Relaxed surfaces of Cu2ZnSnTe2Se2 (C2)

Miller indices refer to the conventional cell with roughly a = 13.3 Å, b = 6.0 Å, c = 6.0 Å, beta = 116.5°. A slab's termination, or an adsorbate's site, needn't be the most stable one. Unless it was free, the lattice is the bulk crystal's, which may come from another functional.

A (100) slab with N added as an adsorbate (4 Cu, 1 N, 4 Se, 2 Sn, 4 Te and 2 Zn atoms), relaxed in RPBE with the first 11 atoms held:
17
Lattice="6.0582 0 0 0 6.0639 0 0 0 26.3537" pbc="T T F"
Te 4.473 1.681 7.148
Cu 0.115 5.996 7.066
Se 1.654 4.345 7.357
Zn 6.047 3.139 8.879
Sn 3.035 5.996 8.91
Se 4.607 4.534 10.509
Te 1.45 1.592 10.598
Cu 3.171 3.066 11.903
Cu 5.889 0.034 11.951
Se 4.454 1.502 13.345
Te 1.553 4.624 13.256
Sn 0.031 2.918 14.915
Zn 3.021 0.182 15.052
Se 1.488 1.553 16.568
Cu 2.512 3.627 16.736
N 3.434 5.265 16.715
Te 5.077 4.23 17.222

A (100) slab with N added as an adsorbate (4 Cu, 1 N, 4 Se, 2 Sn, 4 Te and 2 Zn atoms), relaxed in RPBE with the first 11 atoms held:
17
Lattice="6.0582 0 0 0 6.0639 0 0 0 26.3537" pbc="T T F"
Te 4.473 1.681 7.148
Cu 0.115 5.996 7.066
Se 1.654 4.345 7.357
Zn 6.047 3.139 8.879
Sn 3.035 5.996 8.91
Se 4.607 4.534 10.509
Te 1.45 1.592 10.598
Cu 3.171 3.066 11.903
Cu 5.889 0.034 11.951
Se 4.454 1.502 13.345
Te 1.553 4.624 13.256
Zn 2.966 0.156 14.976
N 1.215 3.662 14.981
Sn 5.608 2.569 15.491
Cu 2.472 2.981 16.322
Se 1.284 0.991 16.75
Te 4.236 4.645 16.9

A (100) slab with N added as an adsorbate (4 Cu, 1 N, 4 Se, 2 Sn, 4 Te and 2 Zn atoms), relaxed in RPBE with the first 11 atoms held:
17
Lattice="6.0582 0 0 0 6.0639 0 0 0 26.3537" pbc="T T F"
Te 4.473 1.681 7.148
Cu 0.115 5.996 7.066
Se 1.654 4.345 7.357
Zn 6.047 3.139 8.879
Sn 3.035 5.996 8.91
Se 4.607 4.534 10.509
Te 1.45 1.592 10.598
Cu 3.171 3.066 11.903
Cu 5.889 0.034 11.951
Se 4.454 1.502 13.345
Te 1.553 4.624 13.256
Zn 3.07 0.013 15.003
N 4.876 2.208 14.996
Sn 0.48 3.328 15.525
Cu 3.565 2.831 16.318
Se 1.786 1.401 16.763
Te 4.706 4.992 16.958

A (100) slab (4 Cu, 4 Se, 2 Sn, 4 Te and 2 Zn atoms), relaxed in RPBE with the first 11 atoms held:
16
Lattice="6.0582 0 0 0 6.0639 0 0 0 26.3537" pbc="T T F"
Te 4.473 1.681 7.148
Cu 0.115 5.996 7.066
Se 1.654 4.345 7.357
Zn 6.047 3.139 8.879
Sn 3.035 5.996 8.91
Se 4.607 4.534 10.509
Te 1.45 1.592 10.598
Cu 3.171 3.066 11.903
Cu 5.889 0.034 11.951
Se 4.454 1.502 13.345
Te 1.553 4.624 13.256
Sn 6.028 2.962 14.945
Zn 3.019 0.099 14.973
Se 1.355 1.311 16.496
Te 4.594 4.709 16.71
Cu 2.891 2.961 16.793

A (100) slab with O added as an adsorbate (4 Cu, 1 O, 4 Se, 2 Sn, 4 Te and 2 Zn atoms), relaxed in RPBE with the first 11 atoms held:
17
Lattice="6.0582 0 0 0 6.0639 0 0 0 26.3537" pbc="T T F"
Te 4.473 1.681 7.148
Cu 0.115 5.996 7.066
Se 1.654 4.345 7.357
Zn 6.047 3.139 8.879
Sn 3.035 5.996 8.91
Se 4.607 4.534 10.509
Te 1.45 1.592 10.598
Cu 3.171 3.066 11.903
Cu 5.889 0.034 11.951
Se 4.454 1.502 13.345
Te 1.553 4.624 13.256
Zn 2.908 0.198 14.953
Sn 6.046 2.9 14.953
O 4.14 5.914 16.433
Se 1.245 1.246 16.531
Cu 2.997 2.67 16.928
Te 4.841 4.278 17.189

A (100) slab with O added as an adsorbate (4 Cu, 1 O, 4 Se, 2 Sn, 4 Te and 2 Zn atoms), relaxed in RPBE with the first 11 atoms held:
17
Lattice="6.0582 0 0 0 6.0639 0 0 0 26.3537" pbc="T T F"
Te 4.473 1.681 7.148
Cu 0.115 5.996 7.066
Se 1.654 4.345 7.357
Zn 6.047 3.139 8.879
Sn 3.035 5.996 8.91
Se 4.607 4.534 10.509
Te 1.45 1.592 10.598
Cu 3.171 3.066 11.903
Cu 5.889 0.034 11.951
Se 4.454 1.502 13.345
Te 1.553 4.624 13.256
Sn 0.144 2.807 14.916
Zn 3.029 0.094 14.975
Se 1.367 1.192 16.534
O 5.718 3.946 16.521
Cu 2.523 3.123 17.008
Te 4.117 4.99 17.116

A (100) slab with CO added as an adsorbate (1 C, 4 Cu, 1 O, 4 Se, 2 Sn, 4 Te and 2 Zn atoms), relaxed in RPBE with the first 11 atoms held:
18
Lattice="6.0582 0 0 0 6.0639 0 0 0 26.3537" pbc="T T F"
Te 4.473 1.681 7.148
Cu 0.115 5.996 7.066
Se 1.654 4.345 7.357
Zn 6.047 3.139 8.879
Sn 3.035 5.996 8.91
Se 4.607 4.534 10.509
Te 1.45 1.592 10.598
Cu 3.171 3.066 11.903
Cu 5.889 0.034 11.951
Se 4.454 1.502 13.345
Te 1.553 4.624 13.256
Sn 6.016 2.963 14.927
Zn 3.008 0.13 14.962
Se 1.439 1.416 16.468
Te 4.503 4.632 16.675
Cu 2.537 3.249 17.587
C 1.956 3.765 19.268
O 1.674 4.106 20.33

A (100) slab with H added as an adsorbate (4 Cu, 1 H, 4 Se, 2 Sn, 4 Te and 2 Zn atoms), relaxed in RPBE with the first 11 atoms held:
17
Lattice="6.0582 0 0 0 6.0639 0 0 0 26.3537" pbc="T T F"
Te 4.473 1.681 7.148
Cu 0.115 5.996 7.066
Se 1.654 4.345 7.357
Zn 6.047 3.139 8.879
Sn 3.035 5.996 8.91
Se 4.607 4.534 10.509
Te 1.45 1.592 10.598
Cu 3.171 3.066 11.903
Cu 5.889 0.034 11.951
Se 4.454 1.502 13.345
Te 1.553 4.624 13.256
Sn 0.246 2.691 14.964
Zn 3.178 5.996 14.997
Te 4.776 4.502 16.575
Cu 3.189 2.65 16.847
Se 1.89 0.782 17.125
H 2.784 0.111 18.127
